Relaxed structures from a DFT study of Mn at the coincidence interface of Ru(0001) with β-Si3N4(0001)

They can include metastable forms and reference structures, such as a clean host or a free molecule. Learned potentials proposed many of the starting structures, and made any amorphous part.

A periodic cell (MnN96Ru149Si72, net moment 1 μB), relaxed in r2SCAN with the first 67 atoms held:
318
Lattice="13.5215 0 0 -6.7608 11.71 0 0 0 24.551" pbc="T T T"
Ru 2.24 0.791 0.638
Ru 4.955 5.45 0.638
Ru -3.128 5.488 0.618
Ru -0.438 5.472 0.638
Ru 6.314 7.772 0.618
Ru -3.189 10.163 0.618
Ru 4.944 0.763 0.735
Ru -0.457 0.888 0.662
Ru -1.814 3.144 0.735
Ru 6.22 3.066 0.662
Ru 9.002 3.11 0.68
Ru 7.588 5.405 0.707
Ru -1.715 7.775 0.707
Ru 0.995 7.759 0.662
Ru 3.627 7.806 0.735
Ru -0.434 10.147 0.68
Ru -5.877 10.243 0.707
Ru 4.95 10.166 0.68
Ru 7.614 0.785 0.839
Ru 10.392 0.82 0.839
Ru 3.578 3.05 0.823
Ru 0.849 3.183 0.823
Ru 2.329 5.48 0.823
Ru -4.508 7.808 0.788
Ru 2.273 10.108 0.839
N 11.282 1.07 21.818
N 2.063 1.39 21.819
N 6.953 1.432 21.818
N 4.525 4.998 21.819
N 0.169 5.326 21.819
N 8.827 5.316 21.804
N -2.257 8.893 21.804
N 2.044 9.211 21.818
N 6.948 9.215 21.804
Si 9.543 3.704 21.879
Si -1.563 5.524 21.944
Si 5.563 6.399 21.944
Si 5.194 9.401 21.879
Si -1.219 10.318 21.879
Si -4.003 11.5 21.944
N 4.497 0.027 22.009
Si 5.221 1.648 21.953
Si -1.186 2.462 21.953
N -2.228 3.9 22.009
Si 2.723 7.603 21.953
N 4.488 7.787 22.009
N 9.013 0.001 23.216
Si 10.805 0.17 23.215
Si 7.971 1.469 23.215
N 8.974 2.833 23.203
N 2.252 3.904 23.213
Si 8.375 6.158 23.232
N -4.508 7.808 23.184
Si -2.761 8.08 23.232
Si 7.904 9.185 23.232
Si 1.502 10.075 23.215
N -0.181 10.261 23.203
N 4.724 10.329 23.203
Si 1.597 2.174 23.281
Si 4.079 4.202 23.281
Si 1.082 5.337 23.281
N -0.166 2.264 23.372
N 4.882 2.631 23.372
N -2.109 6.414 23.38
N 6.606 6.427 23.38
N 2.041 6.818 23.372
N -4.501 10.583 23.38
Ru 10.342 3.922 2.74
Ru 4.987 8.603 2.736
Ru -1.803 10.902 2.738
Ru 0.916 1.543 2.779
Ru 3.598 1.51 2.808
Ru 6.291 1.571 2.788
Ru 11.735 1.578 2.791
Ru -0.492 3.941 2.807
Ru 2.255 3.906 2.82
Ru 4.969 3.927 2.78
Ru 7.652 3.892 2.762
Ru -1.825 6.237 2.845
Ru 0.88 6.247 2.78
Ru 9.013 6.204 2.758
Ru 3.659 6.266 2.809
Ru 6.314 6.271 2.843
Ru -3.115 8.609 2.758
Ru -0.43 8.589 2.764
Ru 2.26 8.568 2.787
Ru 7.626 8.614 2.757
Ru -4.486 10.918 2.844
Ru 6.303 10.948 2.767
Ru 8.996 1.582 2.867
Ru 0.897 10.905 2.867
Ru 3.634 10.943 2.865
Ru -0.45 0.784 4.924
Ru 2.251 0.78 4.91
Ru 4.963 0.774 4.936
Ru 7.647 0.782 4.934
Ru 10.37 0.796 4.947
Ru 0.889 3.119 4.925
Ru 3.619 3.118 4.928
Ru 6.311 3.123 4.927
Ru 9.016 3.147 4.922
Ru 11.709 3.127 4.934
Ru -0.451 5.471 4.91
Ru 2.255 5.481 4.928
Ru 4.964 5.466 4.912
Ru 7.667 5.46 4.907
Ru 10.357 5.455 4.923
Ru -4.507 7.809 4.906
Ru -1.798 7.818 4.905
Ru 0.904 7.808 4.928
Ru 3.611 7.819 4.936
Ru 6.305 7.821 4.923
Ru -3.141 10.149 4.922
Ru -0.469 10.143 4.927
Ru 2.263 10.137 4.933
Ru 4.975 10.136 4.923
Ru 7.652 10.151 4.907
Ru 2.257 3.908 7.045
Ru 9.023 6.266 7.047
Ru -3.167 8.588 7.048
Ru 7.677 8.579 7.047
Ru 11.735 1.55 7.083
Ru 0.904 1.572 7.094
Ru 3.614 1.584 7.097
Ru 6.318 1.588 7.093
Ru 9.028 1.564 7.087
Ru -0.431 3.893 7.095
Ru 4.958 3.904 7.091
Ru 7.674 3.905 7.071
Ru 10.376 3.889 7.073
Ru 0.911 6.25 7.093
Ru 3.591 6.244 7.095
Ru 6.322 6.246 7.085
Ru -1.796 6.258 7.08
Ru -0.449 8.598 7.068
Ru 2.24 8.585 7.094
Ru 4.944 8.594 7.076
Ru -4.508 10.932 7.082
Ru -1.791 10.948 7.073
Ru 0.904 10.939 7.088
Ru 3.609 10.938 7.083
Ru 6.305 10.929 7.069
Ru 10.355 5.473 9.148
Ru -0.425 0.746 9.245
Ru 2.25 0.808 9.161
Ru 7.668 0.793 9.214
Mn 10.376 0.777 9.223
Ru 4.972 0.857 9.215
Ru -1.753 3.086 9.206
Ru 9.028 3.117 9.213
Ru 6.33 3.164 9.25
Ru -0.426 5.457 9.164
Ru 4.943 5.454 9.164
Ru 7.733 5.455 9.157
Ru -4.505 7.81 9.236
Ru 0.867 7.812 9.249
Ru 3.544 7.781 9.213
Ru 6.321 7.825 9.152
Ru -1.824 7.868 9.154
Ru -3.148 10.138 9.151
Ru 7.627 10.101 9.152
Ru -0.44 10.16 9.209
Ru 2.245 10.157 9.218
Ru 4.953 10.164 9.216
Ru 0.907 3.094 9.262
Ru 3.639 3.144 9.267
Ru 2.228 5.485 9.265
Ru -1.836 6.281 11.111
Ru 6.366 6.269 11.112
Ru -4.512 10.883 11.11
Ru 10.503 3.916 11.217
Ru 4.903 8.473 11.224
Ru -1.867 11.04 11.222
Ru 11.723 1.431 11.266
Ru 9.072 1.505 11.25
Ru 6.442 1.642 11.289
Ru 2.257 3.906 11.261
Ru 7.692 4.006 11.335
Ru 9.049 6.195 11.312
Ru -3.112 8.643 11.311
Ru -0.544 8.571 11.324
Ru 7.604 8.599 11.311
Ru 2.135 8.661 11.288
Ru 6.388 10.859 11.323
Ru 0.93 10.978 11.258
Ru 3.56 10.964 11.258
Ru 0.973 1.511 11.357
Ru 3.571 1.659 11.381
Ru -0.343 3.905 11.376
Ru 4.977 3.995 11.359
Ru 0.826 6.223 11.356
Ru 3.547 6.167 11.382
N 2.1 1.389 13.222
N 4.509 5.028 13.224
N 0.152 5.296 13.221
N 8.668 5.285 13.225
N -2.157 8.767 13.228
N 7.005 9.37 13.227
N 11.295 1.204 13.315
N 6.814 1.385 13.321
Si 5.105 1.55 13.329
Si -1.219 2.595 13.319
Si 9.377 3.721 13.308
Si -1.583 5.584 13.283
Si 5.63 6.383 13.283
Si 2.863 7.553 13.331
N 2.146 9.111 13.325
Si 5.297 9.533 13.31
Si -1.158 10.162 13.313
Si -4.05 11.449 13.284
N 11.14 3.971 13.355
N 4.633 7.88 13.359
N -2.255 11.564 13.359
N 2.251 3.903 14.519
N 2.248 11.707 14.55
Si 10.76 0.254 14.625
Si 7.915 1.389 14.626
Si 1.565 2.294 14.617
Si 3.987 4.115 14.619
Si 1.201 5.301 14.619
Si 8.277 6.204 14.639
N 9.012 7.805 14.579
Si -2.756 7.969 14.641
Si 7.994 9.243 14.641
Si 1.594 10.063 14.628
N -0.182 2.513 14.717
N 4.666 2.492 14.725
N 8.932 2.829 14.706
N -2.047 6.388 14.745
N 6.555 6.381 14.746
N 2.269 6.698 14.726
N -0.161 10.225 14.709
N 4.741 10.364 14.706
N -4.513 10.648 14.746
N 4.515 0.002 16.112
N 11.265 1.055 16.112
N 2.019 1.431 16.096
N 6.97 1.424 16.114
Si 5.22 1.623 16.143
Si -1.208 2.471 16.138
Si 9.496 3.71 16.116
N 11.262 3.892 16.11
N 4.508 4.939 16.098
N 0.226 5.339 16.097
N 8.78 5.328 16.091
Si -1.536 5.507 16.144
Si 5.535 6.381 16.144
Si 2.742 7.614 16.143
N 4.498 7.815 16.112
N -2.247 8.844 16.092
N 2.038 9.229 16.115
N 6.982 9.247 16.091
Si 5.223 9.435 16.117
Si -1.205 10.274 16.119
Si -4.006 11.531 16.144
N 9.012 0 17.529
Si 10.77 0.194 17.537
Si 7.966 1.425 17.538
Si 1.536 2.288 17.537
N 2.252 3.903 17.521
Si 4.008 4.093 17.538
Si 1.209 5.33 17.538
Si 8.295 6.191 17.528
N 9.012 7.807 17.519
Si -2.751 7.992 17.529
Si 7.972 9.236 17.529
Si 1.54 10.091 17.539
N -0.222 2.458 17.578
N 4.739 2.484 17.582
N 8.994 2.866 17.554
N -2.017 6.38 17.578
N 6.531 6.361 17.578
N 2.237 6.767 17.582
N -0.222 10.262 17.554
N 4.743 10.293 17.553
N -4.521 10.678 17.578
N 4.503 0.003 19.029
N 11.285 1.036 18.98
N 2.015 1.423 18.982
N 6.98 1.451 18.981
Si 5.219 1.62 19.027
Si -1.209 2.476 19.024
Si 9.511 3.715 18.988
N -2.252 3.905 19.028
N 4.519 4.94 18.983
N 0.221 5.349 18.983
N 8.775 5.325 18.967
Si -1.539 5.519 19.022
Si 5.547 6.379 19.022
Si 2.746 7.615 19.027
N 4.505 7.804 19.029
N -2.241 8.842 18.967
N 2.012 9.224 18.981
N 6.982 9.254 18.967
Si 5.219 9.421 18.989
Si -1.215 10.285 18.989
Si -4.013 11.523 19.022
N 9.013 0.001 20.439
Si 10.776 0.181 20.407
Si 7.975 1.437 20.408
Si 1.538 2.286 20.418
N 9.017 2.867 20.419
N 2.252 3.904 20.441
Si 4.01 4.095 20.418
Si 1.208 5.332 20.418
Si 8.296 6.195 20.397
N -4.509 7.807 20.417
Si -2.754 7.993 20.397
Si 7.975 9.235 20.397
Si 1.527 10.094 20.408
N -0.232 10.281 20.42
N 4.732 10.274 20.419
N -0.218 2.463 20.469
N 4.735 2.486 20.471
N -2.03 6.382 20.466
N 6.539 6.374 20.466
N 2.239 6.763 20.471
N -4.513 10.667 20.467

A periodic cell (MnN96Ru149Si72, net moment 1.8 μB), relaxed in r2SCAN with the first 67 atoms held:
318
Lattice="13.5215 0 0 -6.7608 11.71 0 0 0 24.551" pbc="T T T"
Ru 2.24 0.791 0.638
Ru 4.955 5.45 0.638
Ru -3.128 5.488 0.618
Ru -0.438 5.472 0.638
Ru 6.314 7.772 0.618
Ru -3.189 10.163 0.618
Ru 4.944 0.763 0.735
Ru -0.457 0.888 0.662
Ru -1.814 3.144 0.735
Ru 6.22 3.066 0.662
Ru 9.002 3.11 0.68
Ru 7.588 5.405 0.707
Ru -1.715 7.775 0.707
Ru 0.995 7.759 0.662
Ru 3.627 7.806 0.735
Ru -0.434 10.147 0.68
Ru -5.877 10.243 0.707
Ru 4.95 10.166 0.68
Ru 7.614 0.785 0.839
Ru 10.392 0.82 0.839
Ru 3.578 3.05 0.823
Ru 0.849 3.183 0.823
Ru 2.329 5.48 0.823
Ru -4.508 7.808 0.788
Ru 2.273 10.108 0.839
N 11.282 1.07 21.818
N 2.063 1.39 21.819
N 6.953 1.432 21.818
N 4.525 4.998 21.819
N 0.169 5.326 21.819
N 8.827 5.316 21.804
N -2.257 8.893 21.804
N 2.044 9.211 21.818
N 6.948 9.215 21.804
Si 9.543 3.704 21.879
Si -1.563 5.524 21.944
Si 5.563 6.399 21.944
Si 5.194 9.401 21.879
Si -1.219 10.318 21.879
Si -4.003 11.5 21.944
N 4.497 0.027 22.009
Si 5.221 1.648 21.953
Si -1.186 2.462 21.953
N -2.228 3.9 22.009
Si 2.723 7.603 21.953
N 4.488 7.787 22.009
N 9.013 0.001 23.216
Si 10.805 0.17 23.215
Si 7.971 1.469 23.215
N 8.974 2.833 23.203
N 2.252 3.904 23.213
Si 8.375 6.158 23.232
N -4.508 7.808 23.184
Si -2.761 8.08 23.232
Si 7.904 9.185 23.232
Si 1.502 10.075 23.215
N -0.181 10.261 23.203
N 4.724 10.329 23.203
Si 1.597 2.174 23.281
Si 4.079 4.202 23.281
Si 1.082 5.337 23.281
N -0.166 2.264 23.372
N 4.882 2.631 23.372
N -2.109 6.414 23.38
N 6.606 6.427 23.38
N 2.041 6.818 23.372
N -4.501 10.583 23.38
Ru 10.339 3.92 2.737
Ru 4.984 8.604 2.738
Ru -1.805 10.9 2.737
Ru 0.915 1.542 2.778
Ru 3.595 1.509 2.808
Ru 6.289 1.569 2.788
Ru 11.733 1.576 2.797
Ru -0.492 3.94 2.806
Ru 2.252 3.904 2.822
Ru 4.967 3.925 2.78
Ru 7.651 3.889 2.764
Ru -1.826 6.235 2.843
Ru 0.878 6.245 2.78
Ru 9.011 6.202 2.758
Ru 3.657 6.264 2.809
Ru 6.312 6.27 2.844
Ru -3.116 8.608 2.758
Ru -0.432 8.587 2.763
Ru 2.258 8.567 2.787
Ru 7.624 8.613 2.758
Ru -4.489 10.917 2.844
Ru 6.3 10.946 2.764
Ru 8.993 1.583 2.863
Ru 0.894 10.902 2.864
Ru 3.634 10.938 2.862
Ru 2.248 0.776 4.912
Ru 4.959 0.771 4.935
Ru 7.643 0.779 4.934
Ru 10.367 0.793 4.934
Ru 13.064 0.782 4.928
Ru 0.885 3.114 4.936
Ru 3.614 3.115 4.93
Ru 6.307 3.119 4.928
Ru 9.014 3.141 4.93
Ru 11.706 3.12 4.934
Ru -0.454 5.469 4.911
Ru 2.251 5.478 4.928
Ru 4.961 5.462 4.912
Ru 7.664 5.456 4.908
Ru 10.353 5.454 4.921
Ru -1.802 7.814 4.903
Ru 0.9 7.806 4.927
Ru 3.607 7.815 4.936
Ru 6.301 7.818 4.925
Ru 9.011 7.807 4.904
Ru -3.146 10.146 4.922
Ru -0.473 10.14 4.925
Ru 2.259 10.133 4.933
Ru 4.972 10.135 4.935
Ru 7.649 10.147 4.907
Ru 9.019 6.261 7.046
Ru -3.173 8.583 7.045
Ru 7.671 8.575 7.049
Ru 11.731 1.545 7.108
Ru 0.898 1.565 7.086
Ru 3.607 1.581 7.097
Ru 6.312 1.581 7.093
Ru 9.015 1.563 7.086
Ru -0.438 3.89 7.088
Ru 2.251 3.903 7.052
Ru 4.953 3.898 7.092
Ru 7.671 3.898 7.073
Ru 10.371 3.887 7.07
Ru 0.906 6.243 7.09
Ru 3.587 6.237 7.095
Ru 6.315 6.239 7.082
Ru -1.805 6.253 7.083
Ru -0.455 8.595 7.066
Ru 2.232 8.578 7.09
Ru 4.94 8.59 7.08
Ru -4.517 10.927 7.086
Ru -1.796 10.943 7.073
Ru 0.896 10.932 7.089
Ru 3.604 10.918 7.08
Ru 6.301 10.925 7.069
Ru 10.349 5.467 9.148
Ru -3.155 10.131 9.15
Ru 2.243 0.801 9.166
Ru 7.663 0.791 9.215
Ru 10.376 0.76 9.214
Ru 4.96 0.85 9.213
Ru -1.745 3.075 9.201
Ru 9.024 3.105 9.219
Ru 4.937 5.447 9.165
Ru -0.43 5.453 9.161
Ru 7.726 5.454 9.154
Ru 0.856 7.797 9.247
Ru 3.536 7.77 9.212
Ru 6.319 7.811 9.151
Ru 9.011 7.805 9.233
Ru -1.831 7.865 9.152
Ru 2.236 10.139 9.212
Ru 7.618 10.097 9.156
Ru -0.447 10.153 9.21
Ru 4.943 10.156 9.224
Ru 13.067 0.754 9.26
Ru 0.887 3.084 9.271
Ru 3.633 3.137 9.265
Ru 6.324 3.157 9.25
Ru 2.22 5.479 9.266
Ru -1.842 6.278 11.11
Ru 6.361 6.259 11.111
Ru -4.517 10.876 11.113
Ru 10.503 3.9 11.217
Ru 4.897 8.467 11.219
Ru -1.875 11.034 11.22
Ru 9.036 1.521 11.267
Ru 6.434 1.636 11.287
Ru 2.249 3.896 11.26
Ru 7.698 3.994 11.329
Ru 9.045 6.186 11.307
Ru -3.118 8.636 11.31
Ru -0.554 8.562 11.327
Ru 2.123 8.644 11.284
Ru 7.6 8.587 11.31
Ru 6.384 10.841 11.338
Ru 3.537 10.892 11.276
Ru 0.928 10.971 11.262
Mn 11.695 1.34 11.383
Ru 0.976 1.504 11.357
Ru 3.563 1.653 11.385
Ru -0.353 3.874 11.392
Ru 4.971 3.987 11.356
Ru 0.817 6.205 11.361
Ru 3.546 6.154 11.384
N 2.104 1.391 13.228
N 4.513 5.035 13.223
N 0.152 5.294 13.227
N 8.672 5.287 13.224
N -2.142 8.771 13.225
N 7.011 9.373 13.224
N 11.344 1.221 13.291
N 6.821 1.388 13.322
Si 5.112 1.552 13.329
Si -1.181 2.639 13.339
Si 9.387 3.725 13.308
Si -1.581 5.595 13.283
Si 5.635 6.389 13.283
Si 2.874 7.561 13.327
N 2.176 9.133 13.317
Si 5.3 9.543 13.306
Si -1.143 10.168 13.309
Si -4.044 11.452 13.283
N 11.146 3.982 13.368
N 4.641 7.889 13.358
N -2.248 11.566 13.357
N 9.03 0.014 14.539
N 2.259 3.91 14.522
Si 10.785 0.275 14.614
Si 7.925 1.397 14.624
Si 1.579 2.3 14.625
Si 3.995 4.121 14.618
Si 1.207 5.308 14.62
Si 8.285 6.209 14.637
N -4.502 7.811 14.576
Si -2.748 7.978 14.638
Si 8 9.248 14.638
Si 1.613 10.078 14.623
N -0.165 2.528 14.74
N 4.673 2.497 14.723
N 8.943 2.835 14.707
N -2.04 6.397 14.746
N 6.562 6.387 14.745
N 2.271 6.711 14.721
N -0.145 10.233 14.706
N 4.755 10.38 14.704
N -4.507 10.651 14.747
N 4.524 0.006 16.11
N 11.277 1.067 16.11
N 2.03 1.435 16.102
N 6.978 1.429 16.112
Si 5.227 1.628 16.141
Si 9.504 3.717 16.118
N -2.252 3.901 16.115
N 4.515 4.946 16.097
N 0.233 5.347 16.098
N 8.786 5.333 16.09
Si -1.529 5.516 16.145
Si 5.542 6.388 16.143
Si 2.749 7.622 16.141
N 4.505 7.823 16.108
N -2.239 8.851 16.09
N 2.049 9.24 16.111
N 6.988 9.251 16.089
Si 5.23 9.445 16.113
Si -1.194 10.279 16.116
Si -3.997 11.534 16.145
Si -1.199 2.483 16.151
N 9.019 0.006 17.526
Si 10.776 0.2 17.533
Si 7.972 1.431 17.537
Si 1.544 2.292 17.542
N 2.257 3.909 17.522
Si 4.014 4.097 17.537
Si 1.215 5.336 17.538
Si 8.3 6.196 17.528
N -4.504 7.811 17.517
Si -2.745 7.999 17.527
Si 7.977 9.24 17.527
Si 1.548 10.097 17.537
N -0.215 2.465 17.587
N 4.745 2.488 17.58
N 9 2.871 17.553
N -2.011 6.387 17.578
N 6.536 6.367 17.578
N 2.242 6.774 17.579
N -0.215 10.266 17.554
N 4.749 10.299 17.551
N -4.514 10.682 17.578
N 4.507 0.006 19.028
N 11.289 1.039 18.98
N 2.02 1.426 18.985
N 6.984 1.454 18.979
Si 5.223 1.623 19.025
Si -1.206 2.479 19.029
Si 9.515 3.718 18.989
N -2.249 3.908 19.03
N 4.522 4.943 18.983
N 8.778 5.329 18.967
N 0.225 5.353 18.982
Si -1.535 5.524 19.022
Si 5.55 6.382 19.022
Si 2.75 7.619 19.026
N 4.508 7.808 19.027
N -2.237 8.845 18.967
N 2.017 9.229 18.98
N 6.986 9.258 18.966
Si 5.223 9.425 18.987
Si -1.21 10.288 18.988
Si -4.009 11.525 19.023
N 9.014 0.002 20.438
Si 10.778 0.183 20.406
Si 7.977 1.439 20.408
Si 1.54 2.288 20.419
N 9.019 2.869 20.419
N 2.254 3.906 20.441
Si 4.012 4.096 20.417
Si 1.21 5.334 20.418
Si 8.298 6.197 20.397
N -4.507 7.809 20.417
Si -2.752 7.995 20.396
Si 7.976 9.236 20.397
Si 1.529 10.095 20.408
N -0.23 10.283 20.42
N 4.734 10.276 20.418
N -0.215 2.464 20.472
N 4.737 2.488 20.47
N -2.029 6.384 20.466
N 6.541 6.376 20.467
N 2.241 6.765 20.469
N -4.511 10.668 20.466

A periodic cell (MnN96Ru149Si72, net moment 2.6 μB), relaxed in r2SCAN with the first 67 atoms held:
318
Lattice="13.5215 0 0 -6.7608 11.71 0 0 0 24.551" pbc="T T T"
Ru 2.24 0.791 0.638
Ru 4.955 5.45 0.638
Ru -3.128 5.488 0.618
Ru -0.438 5.472 0.638
Ru 6.314 7.772 0.618
Ru -3.189 10.163 0.618
Ru 4.944 0.763 0.735
Ru -0.457 0.888 0.662
Ru -1.814 3.144 0.735
Ru 6.22 3.066 0.662
Ru 9.002 3.11 0.68
Ru 7.588 5.405 0.707
Ru -1.715 7.775 0.707
Ru 0.995 7.759 0.662
Ru 3.627 7.806 0.735
Ru -0.434 10.147 0.68
Ru -5.877 10.243 0.707
Ru 4.95 10.166 0.68
Ru 7.614 0.785 0.839
Ru 10.392 0.82 0.839
Ru 3.578 3.05 0.823
Ru 0.849 3.183 0.823
Ru 2.329 5.48 0.823
Ru -4.508 7.808 0.788
Ru 2.273 10.108 0.839
N 11.282 1.07 21.818
N 2.063 1.39 21.819
N 6.953 1.432 21.818
N 4.525 4.998 21.819
N 0.169 5.326 21.819
N 8.827 5.316 21.804
N -2.257 8.893 21.804
N 2.044 9.211 21.818
N 6.948 9.215 21.804
Si 9.543 3.704 21.879
Si -1.563 5.524 21.944
Si 5.563 6.399 21.944
Si 5.194 9.401 21.879
Si -1.219 10.318 21.879
Si -4.003 11.5 21.944
N 4.497 0.027 22.009
Si 5.221 1.648 21.953
Si -1.186 2.462 21.953
N -2.228 3.9 22.009
Si 2.723 7.603 21.953
N 4.488 7.787 22.009
N 9.013 0.001 23.216
Si 10.805 0.17 23.215
Si 7.971 1.469 23.215
N 8.974 2.833 23.203
N 2.252 3.904 23.213
Si 8.375 6.158 23.232
N -4.508 7.808 23.184
Si -2.761 8.08 23.232
Si 7.904 9.185 23.232
Si 1.502 10.075 23.215
N -0.181 10.261 23.203
N 4.724 10.329 23.203
Si 1.597 2.174 23.281
Si 4.079 4.202 23.281
Si 1.082 5.337 23.281
N -0.166 2.264 23.372
N 4.882 2.631 23.372
N -2.109 6.414 23.38
N 6.606 6.427 23.38
N 2.041 6.818 23.372
N -4.501 10.583 23.38
Ru 10.341 3.922 2.736
Ru 4.985 8.603 2.735
Ru -1.804 10.902 2.737
Ru 0.914 1.542 2.781
Ru 3.596 1.51 2.808
Ru 6.291 1.57 2.789
Ru 11.738 1.581 2.786
Ru -0.493 3.94 2.808
Ru 2.254 3.906 2.82
Ru 4.967 3.927 2.78
Ru 7.65 3.891 2.763
Ru -1.826 6.237 2.844
Ru 0.879 6.247 2.781
Ru 9.012 6.204 2.757
Ru 3.656 6.268 2.81
Ru 6.312 6.273 2.843
Ru -3.116 8.61 2.757
Ru -0.431 8.589 2.763
Ru 2.259 8.567 2.785
Ru 7.625 8.615 2.757
Ru -4.488 10.918 2.845
Ru 6.301 10.95 2.761
Ru 8.993 1.584 2.862
Ru 0.894 10.905 2.862
Ru 3.632 10.941 2.87
Ru 2.249 0.779 4.911
Ru 4.96 0.775 4.936
Ru 7.645 0.782 4.942
Ru 10.37 0.796 4.931
Ru 13.066 0.786 4.935
Ru 0.887 3.119 4.926
Ru 3.616 3.117 4.929
Ru 6.308 3.123 4.928
Ru 9.014 3.148 4.922
Ru 11.707 3.126 4.935
Ru -0.454 5.472 4.908
Ru 2.252 5.482 4.928
Ru 4.961 5.467 4.912
Ru 7.666 5.46 4.904
Ru 10.355 5.457 4.922
Ru -4.51 7.811 4.905
Ru -1.8 7.819 4.904
Ru 0.901 7.807 4.928
Ru 3.608 7.82 4.944
Ru 6.303 7.819 4.921
Ru -3.144 10.148 4.922
Ru -0.472 10.143 4.925
Ru 2.261 10.138 4.933
Ru 4.972 10.137 4.922
Ru 7.652 10.151 4.907
Ru 2.254 3.91 7.046
Ru 9.018 6.267 7.045
Ru -3.171 8.589 7.046
Ru 0.898 1.572 7.098
Ru 3.609 1.587 7.096
Ru 6.315 1.587 7.098
Ru 9.015 1.571 7.079
Ru 11.739 1.557 7.083
Ru -0.435 3.895 7.094
Ru 4.952 3.905 7.09
Ru 7.67 3.907 7.068
Ru 10.372 3.893 7.075
Ru 0.908 6.25 7.093
Ru 3.586 6.247 7.1
Ru 6.317 6.246 7.083
Ru -1.799 6.259 7.08
Ru -0.451 8.601 7.074
Ru 2.238 8.581 7.084
Ru 4.941 8.591 7.068
Ru 7.674 8.581 7.051
Ru -4.513 10.931 7.085
Ru -1.794 10.948 7.074
Ru 0.893 10.942 7.077
Ru 3.605 10.93 7.1
Ru 6.306 10.933 7.058
Ru 10.35 5.476 9.149
Ru 6.318 7.82 9.149
Ru 2.249 0.809 9.162
Ru 7.67 0.796 9.217
Ru 10.371 0.767 9.181
Ru 4.958 0.858 9.213
Ru -1.747 3.091 9.209
Ru 9.019 3.119 9.209
Ru 6.324 3.166 9.245
Ru -0.428 5.461 9.163
Ru 4.94 5.456 9.164
Ru 7.723 5.462 9.154
Ru -4.51 7.812 9.234
Ru 3.536 7.795 9.224
Ru -1.829 7.87 9.153
Ru -3.151 10.14 9.152
Ru 7.618 10.104 9.158
Ru -0.442 10.16 9.213
Ru 2.247 10.159 9.194
Ru 4.945 10.16 9.193
Ru 13.083 0.746 9.254
Ru 0.902 3.096 9.265
Ru 3.634 3.143 9.268
Ru 2.222 5.486 9.268
Ru 0.86 7.81 9.251
Ru -1.841 6.282 11.113
Ru 6.362 6.272 11.114
Ru -4.517 10.884 11.111
Ru 10.499 3.916 11.218
Ru 4.898 8.473 11.233
Ru -1.863 11.04 11.22
Ru 11.709 1.42 11.276
Ru 9.034 1.542 11.26
Ru 6.426 1.646 11.287
Ru 2.254 3.906 11.263
Ru 7.701 3.993 11.32
Ru 9.039 6.194 11.31
Ru -3.118 8.641 11.309
Ru -0.552 8.569 11.331
Ru 7.6 8.596 11.31
Ru 2.13 8.677 11.286
Ru 6.397 10.872 11.338
Ru 0.904 10.993 11.267
Ru 0.971 1.507 11.361
Ru 3.564 1.664 11.391
Ru -0.35 3.896 11.378
Ru 4.969 3.993 11.356
Ru 0.823 6.222 11.359
Ru 3.546 6.171 11.375
Mn 3.604 10.897 11.397
N 2.107 1.385 13.223
N 4.512 5.019 13.224
N 0.157 5.294 13.222
N 8.677 5.282 13.228
N -2.151 8.763 13.226
N 7.024 9.362 13.232
N 11.305 1.199 13.317
N 6.818 1.376 13.319
Si 5.107 1.544 13.332
Si -1.209 2.593 13.323
Si 9.383 3.716 13.31
Si -1.578 5.582 13.282
Si 5.633 6.371 13.285
Si 2.864 7.552 13.327
N 2.155 9.114 13.327
Si 5.32 9.511 13.325
Si -1.15 10.158 13.313
Si -4.043 11.444 13.285
N 11.148 3.967 13.356
N 4.638 7.869 13.365
N -2.25 11.558 13.362
N 2.255 3.9 14.521
N 2.257 11.704 14.543
Si 10.77 0.249 14.63
Si 7.92 1.385 14.624
Si 1.571 2.29 14.619
Si 3.992 4.109 14.62
Si 1.206 5.299 14.619
Si 8.284 6.199 14.641
N -4.501 7.8 14.583
Si -2.748 7.965 14.64
Si 8.006 9.238 14.648
Si 1.599 10.059 14.63
N -0.175 2.507 14.721
N 4.671 2.487 14.726
N 8.937 2.825 14.708
N -2.04 6.385 14.745
N 6.561 6.374 14.747
N 2.271 6.698 14.724
N -0.156 10.222 14.711
N 4.75 10.357 14.708
N -4.507 10.645 14.749
N 4.521 -0.001 16.114
N 11.271 1.052 16.114
N 2.025 1.428 16.098
N 6.976 1.42 16.113
Si 5.225 1.62 16.144
Si -1.203 2.469 16.141
Si 9.501 3.707 16.118
N 11.266 3.889 16.111
N 4.512 4.936 16.097
N 0.23 5.336 16.097
N 8.785 5.324 16.094
Si -1.531 5.504 16.144
Si 5.54 6.377 16.144
Si 2.747 7.61 16.143
N 4.503 7.811 16.114
N -2.242 8.841 16.092
N 2.044 9.226 16.117
N 6.988 9.243 16.094
Si 5.228 9.431 16.122
Si -1.2 10.271 16.119
Si -4 11.529 16.147
Si 10.773 0.191 17.54
Si 7.969 1.423 17.538
Si 1.54 2.285 17.538
N 2.255 3.901 17.522
Si 4.012 4.09 17.539
Si 1.213 5.328 17.539
Si 8.298 6.188 17.529
N -4.505 7.804 17.521
Si -2.747 7.99 17.529
Si 7.976 9.234 17.532
Si 1.544 10.088 17.54
N 2.255 11.707 17.528
N -0.219 2.456 17.58
N 4.743 2.482 17.581
N 8.998 2.863 17.555
N -2.013 6.378 17.577
N 6.535 6.359 17.579
N 2.241 6.765 17.582
N -0.218 10.259 17.556
N 4.746 10.29 17.555
N -4.517 10.676 17.58
N 4.506 0.001 19.03
N 11.287 1.034 18.981
N 2.018 1.421 18.983
N 6.982 1.449 18.981
Si 5.222 1.619 19.027
Si -1.207 2.475 19.026
Si 9.514 3.713 18.99
N -2.25 3.903 19.029
N 4.521 4.938 18.983
N 0.224 5.347 18.983
N 8.777 5.324 18.969
Si -1.537 5.518 19.023
Si 5.549 6.377 19.023
Si 2.748 7.613 19.027
N 4.507 7.803 19.03
N -2.238 8.84 18.967
N 2.014 9.223 18.982
N 6.985 9.252 18.969
Si 5.221 9.419 18.991
Si -1.212 10.284 18.99
Si -4.011 11.522 19.024
N 9.014 0 20.439
Si 10.777 0.181 20.408
Si 7.976 1.437 20.408
Si 1.539 2.286 20.418
N 9.018 2.866 20.42
N 2.253 3.904 20.442
Si 4.011 4.094 20.418
Si 1.209 5.331 20.419
Si 8.297 6.194 20.397
N -4.507 7.807 20.418
Si -2.752 7.992 20.397
Si 7.976 9.234 20.398
Si 1.528 10.093 20.408
N -0.231 10.28 20.42
N 4.733 10.274 20.419
N -0.217 2.462 20.47
N 4.736 2.486 20.47
N -2.029 6.381 20.466
N 6.54 6.373 20.467
N 2.24 6.762 20.471
N -4.512 10.666 20.467
